Relaxed structures: Fr2Cs3RbH6

In Fr2Cs3RbH6, every Rb atom was replaced by Li, Na or Ag. Each began in the structure of Fr2Cs3RbH6, and the atoms and the lattice relaxed within its symmetry.

Fr2Cs3RbH6 (Cm), relaxed in r2SCAN+SOC:
{"group": "Cm", "cell": {"a": 23.336, "b": 4.489, "c": 7.793, "beta": 109.43}, "sites": [["Cs", "2a", 0.1676, 0.5, 0.001], ["Cs", "2a", 0.3299, 0, 0.9948], ["Cs", "2a", 0.3323, 0.5, 0.5007], ["Fr", "2a", 0, 0.5, 0.4986], ["Fr", "2a", 0.0025, 0, 0.004], ["H", "2a", 0.0872, 0, 0.7438], ["H", "2a", 0.0901, 0.5, 0.2665], ["H", "2a", 0.2453, 0.5, 0.736], ["H", "2a", 0.2483, 0, 0.258], ["H", "2a", 0.4129, 0.5, 0.2402], ["H", "2a", 0.4161, 0, 0.7554], ["Rb", "2a", 0.1677, 0, 0.501]]}

Fr2Cs3RbH6 (Cm), relaxed in HISS:
{"group": "Cm", "cell": {"a": 23.245, "b": 4.471, "c": 7.757, "beta": 109.43}, "sites": [["Cs", "2a", 0.1676, 0.5, 0.0009], ["Cs", "2a", 0.3303, 0, 0.9951], ["Cs", "2a", 0.3321, 0.5, 0.5005], ["Fr", "2a", 0.0001, 0.5, 0.4987], ["Fr", "2a", 0.0023, 0, 0.0038], ["H", "2a", 0.0869, 0, 0.7448], ["H", "2a", 0.0897, 0.5, 0.2649], ["H", "2a", 0.2458, 0.5, 0.7375], ["H", "2a", 0.2485, 0, 0.2571], ["H", "2a", 0.4131, 0.5, 0.2413], ["H", "2a", 0.416, 0, 0.7544], ["Rb", "2a", 0.1677, 0, 0.5011]]}

Fr2Cs3RbH6 (Cm), relaxed in HSE06:
{"group": "Cm", "cell": {"a": 23.462, "b": 4.512, "c": 7.83, "beta": 109.43}, "sites": [["Cs", "2a", 0.1676, 0.5, 0.0009], ["Cs", "2a", 0.3302, 0, 0.9949], ["Cs", "2a", 0.3319, 0.5, 0.5005], ["Fr", "2a", 0.0002, 0.5, 0.4986], ["Fr", "2a", 0.0024, 0, 0.004], ["H", "2a", 0.087, 0, 0.7448], ["H", "2a", 0.0898, 0.5, 0.265], ["H", "2a", 0.2458, 0.5, 0.7375], ["H", "2a", 0.2484, 0, 0.2571], ["H", "2a", 0.413, 0.5, 0.2411], ["H", "2a", 0.416, 0, 0.7544], ["Rb", "2a", 0.1677, 0, 0.5012]]}

Fr2Cs3NaH6 (Cm), relaxed in PBEsol:
{"group": "Cm", "cell": {"a": 22.093, "b": 4.322, "c": 7.423, "beta": 108.93}, "sites": [["Cs", "2a", 0.1675, 0.5, 0.001], ["Cs", "2a", 0.3248, 0, 0.9886], ["Cs", "2a", 0.3303, 0.5, 0.5035], ["Fr", "2a", 0.0019, 0.5, 0.4971], ["Fr", "2a", 0.0077, 0, 0.0084], ["H", "2a", 0.0963, 0.5, 0.2837], ["H", "2a", 0.0971, 0, 0.7144], ["H", "2a", 0.2386, 0, 0.2869], ["H", "2a", 0.2391, 0.5, 0.7197], ["H", "2a", 0.4115, 0.5, 0.2283], ["H", "2a", 0.4176, 0, 0.7674], ["Na", "2a", 0.1675, 0, 0.5008]]}

Fr2Cs3NaH6 (Cm), relaxed in r2SCAN+SOC:
{"group": "Cm", "cell": {"a": 22.5, "b": 4.412, "c": 7.546, "beta": 108.87}, "sites": [["Cs", "2a", 0.1678, 0.5, 0.0013], ["Cs", "2a", 0.3244, 0, 0.9885], ["Cs", "2a", 0.3297, 0.5, 0.5037], ["Fr", "2a", 0.0025, 0.5, 0.4973], ["Fr", "2a", 0.0079, 0, 0.0086], ["H", "2a", 0.0957, 0.5, 0.2812], ["H", "2a", 0.0988, 0, 0.71], ["H", "2a", 0.2371, 0, 0.291], ["H", "2a", 0.2395, 0.5, 0.7215], ["H", "2a", 0.4113, 0.5, 0.2287], ["H", "2a", 0.4176, 0, 0.7671], ["Na", "2a", 0.1677, 0, 0.5012]]}

Fr2Cs3NaH6 (Cm), relaxed in HISS:
{"group": "Cm", "cell": {"a": 22.437, "b": 4.41, "c": 7.518, "beta": 108.84}, "sites": [["Cs", "2a", 0.1678, 0.5, 0.0013], ["Cs", "2a", 0.3255, 0, 0.9892], ["Cs", "2a", 0.3292, 0.5, 0.5037], ["Fr", "2a", 0.0029, 0.5, 0.497], ["Fr", "2a", 0.0069, 0, 0.0079], ["H", "2a", 0.0944, 0.5, 0.2761], ["H", "2a", 0.0986, 0, 0.7116], ["H", "2a", 0.2372, 0, 0.2899], ["H", "2a", 0.2409, 0.5, 0.7264], ["H", "2a", 0.4115, 0.5, 0.2319], ["H", "2a", 0.4174, 0, 0.7639], ["Na", "2a", 0.1677, 0, 0.5012]]}

Fr2Cs3NaH6 (Cm), relaxed in HSE06:
{"group": "Cm", "cell": {"a": 22.631, "b": 4.485, "c": 7.568, "beta": 108.7}, "sites": [["Cs", "2a", 0.1678, 0.5, 0.0015], ["Cs", "2a", 0.3268, 0, 0.9905], ["Cs", "2a", 0.3282, 0.5, 0.5037], ["Fr", "2a", 0.004, 0.5, 0.4971], ["Fr", "2a", 0.0057, 0, 0.0064], ["H", "2a", 0.0916, 0.5, 0.2663], ["H", "2a", 0.1009, 0, 0.7049], ["H", "2a", 0.2348, 0, 0.2971], ["H", "2a", 0.2435, 0.5, 0.7355], ["H", "2a", 0.4119, 0.5, 0.2337], ["H", "2a", 0.4169, 0, 0.7619], ["Na", "2a", 0.1678, 0, 0.5014]]}
